Relaxed structures: bilayer GaGeTe

The layers stand free in vacuum.

One layer alone (2 Ga, 2 Ge and 2 Te atoms), relaxed in r2SCAN+rVV10:
6
Lattice="4.0485 0 0 -2.0243 3.5061 0 0 0 34.56" pbc="T T F"
Te 0 0 19.042
Ga 0 2.337 20.303
Ge 0 2.337 22.729
Ge 2.024 1.169 23.528
Ga 2.024 1.169 25.953
Te 0 0 27.213
